Relaxed structures from a DFT study of cleavage through a sheet of Sn on Cu sites in the (110) plane of Cu (Fm-3m); 2.77 Sn per nm² or 1 per 4 primitive cells of the plane, neutral cell, cut between atomic planes 1.26 Å apart

They can include metastable forms, forms that only their symmetry keeps from distorting, and reference structures, such as a clean host or a free molecule. Many lattices were held, and may come from another functional. Learned potentials proposed many of the starting structures, and made any amorphous part.

A slab (39 Cu and 1 Sn atoms), relaxed in r2SCAN with the first 8 atoms held:
40
Lattice="5.0534 -3.5733 0 5.0534 3.5733 0 0 0 23.9" pbc="T T F"
Cu 3.79 -1.787 11.303
Cu 6.317 -1.787 11.303
Cu 3.79 1.787 11.303
Cu 6.317 1.787 11.303
Cu 0 0 12.567
Cu 2.527 0 12.567
Cu 5.053 0 12.567
Cu 7.58 0 12.567
Cu 3.789 -1.787 6.345
Cu 6.318 -1.787 6.345
Cu 3.789 1.787 6.345
Cu 6.318 1.787 6.345
Cu 2.527 0 7.48
Cu 5.054 0 7.48
Cu 7.58 0 7.477
Cu 5.052 3.573 7.48
Cu 3.79 -1.788 8.796
Cu 6.316 -1.785 8.796
Cu 3.79 1.788 8.796
Cu 6.316 1.785 8.796
Cu 0.001 0 10.044
Cu 2.527 0 10.04
Cu 5.052 0 10.044
Cu 7.58 0 10.039
Cu 3.792 -1.787 13.837
Cu 6.315 -1.786 13.837
Cu 3.792 1.787 13.837
Cu 6.315 1.786 13.837
Cu 2.527 0 15.07
Cu 5.056 0 15.075
Cu 7.58 0 15.088
Cu 10.104 0 15.075
Cu 3.792 -1.788 16.38
Cu 6.315 -1.786 16.38
Cu 3.792 1.788 16.38
Cu 6.315 1.786 16.38
Cu 0.036 0 17.549
Cu 2.527 0 17.51
Cu 5.017 0 17.549
Sn 7.58 0 18.017

A periodic cell of the crystal with a sheet of the guest (Cu39Sn), relaxed in r2SCAN with its height free:
{"group": "Cmmm", "cell": {"a": 7.147, "b": 10.107, "c": 12.822}, "sites": [["Cu", "2c", 0, 0.5, 0.5], ["Cu", "4j", 0, 0.2558, 0.5], ["Cu", "4k", 0, 0, 0.0978], ["Cu", "4k", 0, 0, 0.2921], ["Cu", "4l", 0, 0.5, 0.0984], ["Cu", "4l", 0, 0.5, 0.2964], ["Cu", "8n", 0, 0.2487, 0.2961], ["Cu", "8n", 0, 0.2495, 0.0986], ["Cu", "8p", 0.2495, 0.3749, 0], ["Cu", "16r", 0.2423, 0.3726, 0.3946], ["Cu", "16r", 0.2488, 0.375, 0.1971], ["Sn", "2d", 0, 0, 0.5]]}
